Relaxed structures: P63/m Nb3Te4(10-10) on Fm-3m TiC(100)

3 cells of Nb3Te4(10-10) on 13 of TiC(100), with [0001] along [015]; the film is strained by +2.6% and +0.8% in the plane and −1.4% along its normal. The learned potential PET-MAD placed the film on the substrate, for up to three pairs of terminations. DFT then relaxed up to 6 Å on each side of the interface, with the rest of the substrate held and the rest of the film rigid, and the same atoms of each slab alone.

The interface (78 C, 36 Nb, 48 Te and 78 Ti atoms), relaxed in r2SCAN+rVV10:
240
Lattice="-9.1767 -6.1178 0 6.1178 -9.1767 0 0 0 43.2" pbc="T T F"
C -3.06 -12.236 6.739
C -0.001 -12.236 6.739
C -6.119 -9.177 6.739
C -3.06 -9.177 6.739
C -0.001 -9.177 6.739
C 3.058 -9.177 6.739
C -6.119 -6.118 6.739
C -3.06 -6.118 6.739
C -0.001 -6.118 6.739
C 3.058 -6.118 6.739
C -3.06 -3.059 6.739
C -0.001 -3.059 6.739
C -0.001 0 6.739
Ti -1.531 -13.764 6.84
Ti -4.59 -10.706 6.84
Ti -1.531 -10.706 6.84
Ti 1.528 -10.706 6.84
Ti -7.649 -7.647 6.84
Ti -4.59 -7.647 6.84
Ti -1.531 -7.647 6.84
Ti 1.528 -7.647 6.84
Ti 4.587 -7.647 6.84
Ti -4.59 -4.588 6.84
Ti -1.531 -4.588 6.84
Ti 1.528 -4.588 6.84
Ti -1.531 -1.529 6.84
C -1.531 -13.766 8.912
Ti -3.06 -12.234 8.929
Ti -0.001 -12.234 8.929
C -4.59 -10.707 8.912
C -1.531 -10.707 8.912
C 1.528 -10.707 8.912
Ti -6.119 -9.175 8.929
Ti -3.06 -9.175 8.929
Ti -0.001 -9.175 8.929
Ti 3.058 -9.175 8.929
Ti 6.117 -9.175 8.929
C -7.649 -7.648 8.912
C -4.59 -7.648 8.912
C -1.531 -7.648 8.912
C 1.528 -7.648 8.912
C 4.587 -7.648 8.912
Ti -6.119 -6.116 8.929
Ti -3.06 -6.116 8.929
Ti -0.001 -6.116 8.929
Ti 3.058 -6.116 8.929
C -4.59 -4.589 8.912
C -1.531 -4.589 8.912
C 1.528 -4.589 8.912
Ti -3.06 -3.057 8.929
Ti -0.001 -3.057 8.929
C -1.531 -1.53 8.912
Ti -1.53 -13.763 11.073
C -3.059 -12.236 11.065
C 0 -12.236 11.065
Ti -4.589 -10.704 11.073
Ti -1.531 -10.704 11.073
Ti 1.528 -10.704 11.073
C -6.118 -9.178 11.065
C -3.059 -9.178 11.065
C 0 -9.178 11.065
C 3.058 -9.178 11.065
Ti -7.648 -7.645 11.073
Ti -4.589 -7.645 11.073
Ti -1.531 -7.645 11.073
Ti 1.528 -7.645 11.073
Ti 4.587 -7.645 11.073
C -6.118 -6.119 11.065
C -3.059 -6.119 11.065
C 0 -6.119 11.065
C 3.059 -6.119 11.065
Ti -4.589 -4.586 11.073
Ti -1.53 -4.586 11.073
Ti 1.528 -4.586 11.073
C -3.059 -3.06 11.065
C 0 -3.06 11.065
Ti -1.531 -1.527 11.073
C 0 -0.001 11.065
C -1.532 -13.763 13.241
Ti -3.059 -12.232 13.226
Ti -0.003 -12.233 13.222
C -1.528 -10.704 13.237
C 1.528 -10.701 13.236
Ti -6.119 -9.175 13.227
Ti -3.063 -9.174 13.225
Ti 0.003 -9.178 13.221
Ti 3.062 -9.173 13.224
Ti 6.116 -9.173 13.222
C -4.592 -7.653 13.244
C -7.649 -7.647 13.236
C -1.53 -7.646 13.246
C 1.533 -7.641 13.245
C 4.587 -7.64 13.24
Ti -6.121 -6.121 13.225
Ti -3.061 -6.115 13.221
Ti 0.003 -6.115 13.22
Ti 3.061 -6.113 13.231
C -4.59 -4.591 13.236
C -1.531 -4.59 13.23
C 1.53 -4.586 13.247
Ti -3.058 -3.058 13.221
Ti 0.001 -3.062 13.229
C -1.532 -1.527 13.237
C -4.588 -10.703 13.256
Ti -1.531 -7.645 15.339
Ti -1.531 -13.764 15.357
C -3.061 -12.222 15.425
C 0 -12.237 15.392
Ti -4.59 -10.699 15.369
Ti -1.522 -10.707 15.365
Ti 1.539 -10.706 15.352
C -6.127 -9.182 15.423
C -3.054 -9.171 15.404
C 0.007 -9.165 15.418
C 3.061 -9.17 15.403
C 6.113 -9.171 15.399
Ti -7.663 -7.645 15.365
Ti -4.59 -7.646 15.377
Ti 1.54 -7.647 15.365
Ti 4.596 -7.638 15.369
C -6.122 -6.119 15.406
C -3.064 -6.126 15.401
C -0.001 -6.125 15.399
C 3.071 -6.102 15.434
Ti -4.6 -4.59 15.352
Ti -1.534 -4.582 15.362
Ti 1.53 -4.585 15.379
C -3.065 -3.051 15.392
C -0.005 -3.062 15.399
Ti -1.533 -1.528 15.355
Ti -0.012 -6.141 17.429
Ti -3.017 -12.244 17.497
Ti 0.004 -12.236 17.455
C -1.489 -10.715 17.549
Ti -3.011 -9.178 17.456
Ti 0.054 -9.22 17.477
Ti 3.076 -9.178 17.47
Ti 6.101 -9.167 17.46
Ti -6.185 -9.111 17.484
C -7.699 -7.63 17.536
Ti -6.157 -6.096 17.491
Ti -3.089 -6.061 17.48
Ti 3.109 -6.149 17.509
C -4.617 -4.575 17.547
C -1.551 -4.579 17.517
Ti -0.046 -3.057 17.509
Ti -3.072 -3.043 17.454
C -1.542 -13.756 17.588
C 1.531 -10.704 17.577
C -4.577 -7.68 17.62
C 1.57 -7.627 17.616
C 4.598 -7.641 17.577
C -1.556 -1.516 17.57
C -1.522 -7.654 17.731
C 1.488 -4.613 17.681
C -4.559 -10.656 17.781
Nb -4.612 -9.685 19.724
Nb -1.732 -7.505 19.823
Nb 1.257 -5.25 19.772
Te -6.173 -7.378 20.232
Te -3.234 -5.267 20.307
Te -0.22 -3.037 20.406
Te 3.721 -5.814 21.094
Te -2.333 -9.794 21.24
Te 0.664 -7.663 21.182
Nb 2.246 -3.445 21.696
Nb -3.902 -7.51 21.823
Nb -0.875 -5.369 21.765
Te -5.396 -5.298 23.223
Te -2.35 -3.229 23.24
Te 0.739 -1.19 23.233
Te -2.68 -12.661 23.788
Te 0.383 -10.603 23.786
Te -5.065 -9.112 23.831
Te 3.447 -8.598 23.796
Te -1.988 -7.016 23.85
Te 1.071 -4.976 23.831
Nb -2.289 -9.935 24.261
Nb 0.796 -7.874 24.251
Nb 3.826 -5.88 24.262
Nb -7.253 -5.804 25.224
Nb -4.194 -3.765 25.224
Nb -1.135 -1.726 25.224
Nb -4.421 -6.694 25.424
Nb -1.363 -4.655 25.424
Nb 1.696 -2.616 25.424
Nb -3.273 -11.746 26.367
Nb -0.214 -9.707 26.367
Nb 2.845 -7.668 26.367
Te -0.497 -12.608 26.821
Te 2.562 -10.569 26.821
Te -2.883 -9 26.828
Te 5.621 -8.529 26.821
Te 0.176 -6.961 26.828
Te 3.235 -4.922 26.828
Te -6.282 -7.201 27.425
Te -3.223 -5.161 27.425
Te -0.164 -3.122 27.425
Nb -1.636 -14.203 28.957
Nb 1.423 -12.163 28.957
Nb 4.482 -10.124 28.957
Te -3.177 -11.908 29.328
Te -0.118 -9.868 29.328
Te 2.941 -7.829 29.328
Te -5.437 -5.186 30.498
Te -2.378 -3.147 30.498
Te 0.681 -1.107 30.498
Nb -0.857 -12.066 30.868
Nb 2.202 -10.027 30.868
Nb 5.261 -7.988 30.868
Te -2.284 -9.926 32.476
Te 0.775 -7.887 32.476
Te 3.833 -5.848 32.476
Te -5.644 -8.196 32.788
Te -2.586 -6.157 32.788
Te 0.473 -4.117 32.788
Te -1.931 -13.765 32.991
Te 1.128 -11.726 32.991
Te 4.186 -9.687 32.991
Nb -5.257 -5.46 33.387
Nb -2.198 -3.421 33.387
Nb 0.861 -1.381 33.387
Nb -4.185 -10.391 34.47
Nb -1.126 -8.352 34.47
Nb 1.933 -6.312 34.47
Nb -1.277 -11.433 34.558
Nb 1.782 -9.393 34.558
Nb 4.841 -7.354 34.558
Nb -6.167 -7.413 35.345
Nb -3.108 -5.374 35.345
Nb -0.049 -3.335 35.345
Te -5.748 -4.73 36.062
Te -2.689 -2.691 36.062
Te 0.37 -0.652 36.062
Te -3.493 -8.115 36.202
Te -0.434 -6.076 36.202
Te 2.625 -4.037 36.202
Te -3.144 -11.944 36.52
Te -0.086 -9.904 36.52
Te 2.973 -7.865 36.52

The strained slab of P63/m Nb3Te4(10-10) alone (36 Nb and 48 Te atoms), relaxed in r2SCAN+rVV10:
84
Lattice="-9.1767 -6.1178 0 6.1178 -9.1767 0 0 0 30.24" pbc="T T F"
Nb -4.737 -9.443 6.809
Nb -1.677 -7.403 6.808
Te -6.219 -7.219 6.813
Nb 1.382 -5.364 6.81
Te -3.16 -5.179 6.811
Te -0.101 -3.14 6.813
Te -5.386 -11.781 8.111
Te -2.328 -9.741 8.111
Te 0.731 -7.701 8.111
Nb -6.962 -9.416 8.446
Nb -3.903 -7.375 8.446
Nb -0.846 -5.338 8.446
Te -8.402 -7.276 10.069
Te -5.343 -5.237 10.069
Te -2.285 -3.197 10.069
Te -2.626 -12.609 10.645
Te 0.433 -10.57 10.645
Te 3.492 -8.531 10.645
Te -5.022 -9.005 10.655
Te -1.964 -6.966 10.655
Te 1.095 -4.927 10.655
Nb -5.292 -11.921 11.128
Nb -2.233 -9.882 11.128
Nb 0.826 -7.843 11.128
Nb -7.202 -5.766 12.075
Nb -4.144 -3.727 12.075
Nb -1.085 -1.687 12.075
Nb -7.43 -8.695 12.275
Nb -4.371 -6.656 12.275
Nb -1.312 -4.617 12.275
Nb -3.223 -11.708 13.218
Nb -0.164 -9.668 13.218
Nb 2.895 -7.629 13.218
Te -3.506 -14.609 13.672
Te -0.447 -12.569 13.672
Te -5.892 -11.001 13.679
Te 2.612 -10.53 13.672
Te -2.833 -8.962 13.679
Te 0.226 -6.922 13.679
Te -6.232 -7.162 14.276
Te -3.173 -5.123 14.276
Te -0.114 -3.084 14.276
Nb -1.585 -14.164 15.807
Nb 1.473 -12.125 15.807
Nb 4.532 -10.085 15.807
Te -3.127 -11.869 16.179
Te -0.068 -9.83 16.179
Te 2.991 -7.791 16.179
Te -8.445 -7.187 17.349
Te -5.387 -5.147 17.349
Te -2.328 -3.108 17.349
Nb -3.866 -14.067 17.719
Nb -0.807 -12.028 17.719
Nb 2.252 -9.989 17.719
Te -5.293 -11.927 19.327
Te -2.234 -9.888 19.327
Te 0.825 -7.849 19.327
Te -5.594 -8.157 19.639
Te -2.535 -6.118 19.639
Te 0.524 -4.079 19.639
Te -1.881 -13.727 19.841
Te 1.178 -11.687 19.841
Te 4.237 -9.648 19.841
Nb -8.265 -7.461 20.237
Nb -5.207 -5.421 20.237
Nb -2.148 -3.382 20.237
Nb -4.135 -10.352 21.321
Nb -1.076 -8.313 21.321
Nb 1.983 -6.274 21.321
Nb -4.286 -13.434 21.409
Nb -1.227 -11.394 21.409
Nb 1.832 -9.355 21.409
Nb -6.117 -7.375 22.196
Nb -3.058 -5.335 22.196
Nb 0.001 -3.296 22.196
Te -8.757 -6.731 22.912
Te -5.698 -4.692 22.912
Te -2.639 -2.652 22.912
Te -6.501 -10.116 23.053
Te -3.442 -8.077 23.053
Te -0.383 -6.038 23.053
Te -3.094 -11.905 23.37
Te -0.035 -9.866 23.37
Te 3.024 -7.827 23.37

The interface (78 C, 36 Nb, 48 Te and 78 Ti atoms), relaxed in r2SCAN+rVV10:
240
Lattice="-9.1767 -6.1178 0 6.1178 -9.1767 0 0 0 43.2" pbc="T T F"
C -3.06 -12.236 6.611
C -0.001 -12.236 6.611
C -6.119 -9.177 6.611
C -3.06 -9.177 6.611
C -0.001 -9.177 6.611
C 3.058 -9.177 6.611
C -6.119 -6.118 6.611
C -3.06 -6.118 6.611
C -0.001 -6.118 6.611
C 3.058 -6.118 6.611
C -3.06 -3.059 6.611
C -0.001 -3.059 6.611
C -0.001 0 6.611
Ti -1.531 -13.764 6.711
Ti -4.59 -10.706 6.711
Ti -1.531 -10.706 6.711
Ti 1.528 -10.706 6.711
Ti -7.649 -7.647 6.711
Ti -4.59 -7.647 6.711
Ti -1.531 -7.647 6.711
Ti 1.528 -7.647 6.711
Ti 4.587 -7.647 6.711
Ti -4.59 -4.588 6.711
Ti -1.531 -4.588 6.711
Ti 1.528 -4.588 6.711
Ti -1.531 -1.529 6.711
C -1.531 -13.766 8.784
Ti -3.06 -12.234 8.8
Ti -0.001 -12.234 8.8
C -4.59 -10.707 8.784
C -1.531 -10.707 8.784
C 1.528 -10.707 8.784
Ti -6.119 -9.175 8.8
Ti -3.06 -9.175 8.8
Ti -0.001 -9.175 8.8
Ti 3.058 -9.175 8.8
Ti 6.117 -9.175 8.8
C -7.649 -7.648 8.784
C -4.59 -7.648 8.784
C -1.531 -7.648 8.784
C 1.528 -7.648 8.784
C 4.587 -7.648 8.784
Ti -6.119 -6.116 8.8
Ti -3.06 -6.116 8.8
Ti -0.001 -6.116 8.8
Ti 3.058 -6.116 8.8
C -4.59 -4.589 8.784
C -1.531 -4.589 8.784
C 1.528 -4.589 8.784
Ti -3.06 -3.057 8.8
Ti -0.001 -3.057 8.8
C -1.531 -1.53 8.784
Ti -1.53 -13.763 10.945
C -3.059 -12.236 10.937
C 0 -12.236 10.937
Ti -4.589 -10.704 10.945
Ti -1.531 -10.704 10.945
Ti 1.528 -10.704 10.945
C -6.118 -9.178 10.937
C -3.059 -9.178 10.937
C 0 -9.178 10.937
C 3.058 -9.178 10.937
Ti -7.648 -7.645 10.945
Ti -4.589 -7.645 10.945
Ti -1.531 -7.645 10.945
Ti 1.528 -7.645 10.945
Ti 4.587 -7.645 10.945
C -6.118 -6.119 10.937
C -3.059 -6.119 10.937
C 0 -6.119 10.937
C 3.059 -6.119 10.937
Ti -4.589 -4.586 10.945
Ti -1.53 -4.586 10.945
Ti 1.528 -4.586 10.945
C -3.059 -3.06 10.937
C 0 -3.06 10.937
Ti -1.531 -1.527 10.945
C 0 -0.001 10.937
C -1.531 -13.765 13.111
Ti -3.058 -12.234 13.1
Ti -0.001 -12.234 13.094
C -4.589 -10.703 13.111
C -1.529 -10.704 13.111
C 1.528 -10.706 13.112
Ti -6.119 -9.178 13.097
Ti -3.06 -9.173 13.097
Ti 0 -9.177 13.097
Ti 3.059 -9.175 13.098
C -7.65 -7.648 13.112
C -4.59 -7.646 13.113
C -1.531 -7.644 13.111
C 1.53 -7.645 13.11
C 4.588 -7.646 13.112
Ti -6.12 -6.118 13.102
Ti -3.06 -6.116 13.095
Ti -0.001 -6.115 13.098
Ti 3.058 -6.116 13.095
C -4.59 -4.588 13.114
C -1.532 -4.587 13.111
C 1.529 -4.586 13.112
Ti -3.06 -3.06 13.1
Ti -0.001 -3.055 13.099
C -1.53 -1.529 13.113
Ti -0.001 -0.001 13.094
Ti -1.529 -13.767 15.237
Ti -4.583 -10.703 15.238
Ti -1.532 -10.701 15.236
Ti 1.535 -10.705 15.234
Ti -7.646 -7.648 15.245
Ti -4.596 -7.646 15.242
Ti -1.525 -7.644 15.235
Ti 1.529 -7.646 15.237
Ti 4.591 -7.644 15.23
Ti -4.595 -4.591 15.238
Ti -1.528 -4.582 15.244
Ti 1.524 -4.584 15.24
Ti -1.536 -1.534 15.239
C -3.056 -12.232 15.272
C -0.002 -12.237 15.272
C -6.12 -9.177 15.274
C -3.058 -9.172 15.273
C 0.004 -9.174 15.273
C 3.059 -9.177 15.273
C 6.117 -9.175 15.274
C -6.123 -6.12 15.277
C -3.063 -6.116 15.28
C -0.001 -6.113 15.262
C 3.062 -6.116 15.275
C -3.061 -3.058 15.279
C -0.005 -3.058 15.282
Ti -0.004 -12.229 17.323
Ti 0.012 -9.181 17.349
Ti 6.111 -9.174 17.325
Ti -3.063 -6.112 17.341
Ti 3.068 -6.124 17.333
Ti -3.049 -12.232 17.365
C -4.568 -10.71 17.429
C -1.517 -10.695 17.436
C 1.533 -10.711 17.444
Ti -6.119 -9.192 17.366
Ti -3.047 -9.162 17.361
Ti 3.064 -9.171 17.353
C -7.66 -7.652 17.439
C -4.603 -7.645 17.429
C -1.514 -7.638 17.417
C 1.542 -7.648 17.434
C 4.601 -7.643 17.436
Ti -6.133 -6.121 17.4
Ti 0.004 -6.114 17.366
C -4.613 -4.589 17.441
C -1.539 -4.584 17.433
C 1.523 -4.59 17.426
Ti -3.071 -3.067 17.372
Ti -0.008 -3.043 17.385
C -1.548 -1.517 17.447
C -1.537 -13.762 17.451
Te -6.076 -10.013 20.218
Te -2.98 -8.128 20.217
Te 0.04 -6.029 20.25
Te -6.381 -6.277 20.522
Te -3.327 -4.233 20.546
Te -0.253 -2.241 20.537
Te -2.597 -12.022 20.64
Te 0.469 -10.002 20.646
Te 3.553 -7.975 20.646
Nb -2.965 -14.717 21.306
Nb 0.048 -12.694 21.321
Nb 3.117 -10.671 21.295
Nb 1.958 -5.493 22.121
Nb -4.179 -9.615 22.176
Nb -1.14 -7.603 22.161
Nb -4.033 -6.541 22.238
Nb -7.11 -8.535 22.288
Nb -0.986 -4.467 22.274
Nb -2.044 -12.842 23.298
Nb 1.022 -10.787 23.307
Nb 4.078 -8.764 23.298
Te -4.848 -11.945 23.713
Te -1.783 -9.912 23.728
Te 1.28 -7.849 23.704
Te -8.544 -6.396 23.856
Te -5.484 -4.351 23.86
Te -2.426 -2.311 23.852
Te -2.129 -6.077 24.24
Te 0.944 -4.046 24.249
Te -5.176 -8.099 24.255
Nb -3.743 -10.273 25.834
Nb -0.684 -8.234 25.834
Nb 2.375 -6.194 25.834
Te -2.218 -12.578 26.206
Te 0.841 -10.539 26.206
Te 3.9 -8.5 26.206
Te -6.059 -10.112 27.376
Te -3 -8.073 27.376
Te 0.059 -6.034 27.376
Nb -4.531 -12.415 27.746
Nb -1.472 -10.375 27.746
Nb 1.587 -8.336 27.746
Te -3.09 -14.611 29.278
Te -0.031 -12.572 29.278
Te 3.027 -10.533 29.278
Te -3.382 -10.819 29.883
Te -0.323 -8.78 29.883
Te -5.798 -7.225 29.874
Te 2.736 -6.741 29.883
Te -2.739 -5.185 29.874
Te 0.32 -3.146 29.874
Nb -6.173 -9.962 30.335
Nb -3.114 -7.922 30.335
Nb -0.055 -5.883 30.335
Nb -7.328 -4.923 31.281
Nb -4.269 -2.884 31.281
Nb -1.211 -0.844 31.281
Nb -4.002 -13.183 31.481
Nb -0.943 -11.144 31.481
Nb 2.116 -9.104 31.481
Nb -5.179 -8.14 32.428
Nb -2.12 -6.1 32.428
Nb 0.939 -4.061 32.428
Te -5.569 -10.863 32.909
Te -2.51 -8.824 32.909
Te -7.956 -7.284 32.876
Te 0.549 -6.785 32.909
Te -4.897 -5.245 32.876
Te -1.838 -3.206 32.876
Te -2.149 -12.656 33.478
Te 0.91 -10.616 33.478
Te 3.969 -8.577 33.478
Nb -6.815 -5.673 35.036
Nb -3.756 -3.634 35.036
Nb -0.697 -1.594 35.036
Te -5.223 -8.065 35.455
Te -2.164 -6.026 35.455
Te 0.895 -3.986 35.455
Te -3.04 -14.654 36.673
Te 0.019 -12.615 36.673
Te 3.078 -10.576 36.673
Nb -7.675 -7.696 36.678
Nb -4.616 -5.657 36.678
Nb -1.557 -3.618 36.678

The strained slab of P63/m Nb3Te4(10-10) alone (36 Nb and 48 Te atoms), relaxed in r2SCAN+rVV10:
84
Lattice="-9.1767 -6.1178 0 6.1178 -9.1767 0 0 0 30.24" pbc="T T F"
Te -6.092 -10.064 6.798
Te -3.033 -8.025 6.798
Te 0.026 -5.985 6.798
Te -6.401 -6.286 7.211
Te -3.343 -4.246 7.211
Te -0.284 -2.207 7.21
Te -2.546 -12.07 7.347
Te 0.513 -10.031 7.347
Te 3.573 -7.991 7.347
Nb -2.959 -14.762 8.046
Nb 0.099 -12.724 8.046
Nb 3.158 -10.684 8.046
Nb -4.179 -9.62 8.767
Nb -1.121 -7.579 8.768
Nb 1.939 -5.539 8.768
Nb -7.088 -8.574 8.911
Nb -4.025 -6.532 8.911
Nb -0.968 -4.494 8.911
Nb -2.039 -12.83 10.019
Nb 1.019 -10.79 10.019
Nb 4.078 -8.751 10.019
Te -4.847 -11.931 10.384
Te -1.788 -9.891 10.384
Te 1.27 -7.852 10.384
Te -8.537 -6.399 10.598
Te -5.477 -4.36 10.598
Te -2.418 -2.321 10.598
Te -5.154 -8.156 10.899
Te -2.095 -6.116 10.9
Te 0.964 -4.077 10.9
Nb -3.748 -10.261 12.524
Nb -0.69 -8.222 12.524
Nb 2.369 -6.183 12.524
Te -2.223 -12.567 12.896
Te 0.836 -10.527 12.896
Te 3.895 -8.488 12.896
Te -6.064 -10.1 14.065
Te -3.005 -8.061 14.065
Te 0.054 -6.022 14.065
Nb -4.536 -12.403 14.436
Nb -1.477 -10.364 14.436
Nb 1.582 -8.324 14.436
Te -3.095 -14.599 15.968
Te -0.037 -12.56 15.968
Te 3.022 -10.521 15.968
Te -3.387 -10.807 16.573
Te -0.328 -8.768 16.573
Te -5.803 -7.213 16.564
Te 2.731 -6.729 16.573
Te -2.744 -5.173 16.564
Te 0.315 -3.134 16.564
Nb -6.178 -9.95 17.025
Nb -3.119 -7.91 17.025
Nb -0.06 -5.871 17.025
Nb -7.333 -4.911 17.971
Nb -4.275 -2.872 17.971
Nb -1.216 -0.832 17.971
Nb -4.007 -13.171 18.171
Nb -0.948 -11.132 18.171
Nb 2.111 -9.093 18.171
Nb -5.184 -8.128 19.117
Nb -2.125 -6.088 19.117
Nb 0.934 -4.049 19.117
Te -5.574 -10.851 19.599
Te -2.515 -8.812 19.599
Te -7.961 -7.272 19.565
Te 0.544 -6.773 19.599
Te -4.902 -5.233 19.565
Te -1.843 -3.194 19.565
Te -2.154 -12.644 20.167
Te 0.905 -10.604 20.167
Te 3.964 -8.565 20.167
Nb -6.82 -5.661 21.726
Nb -3.761 -3.622 21.726
Nb -0.702 -1.583 21.726
Te -5.228 -8.053 22.144
Te -2.169 -6.014 22.144
Te 0.89 -3.975 22.144
Te -3.045 -14.643 23.362
Te 0.014 -12.603 23.362
Te 3.073 -10.564 23.362
Nb -7.68 -7.684 23.368
Nb -4.621 -5.645 23.368
Nb -1.562 -3.606 23.368
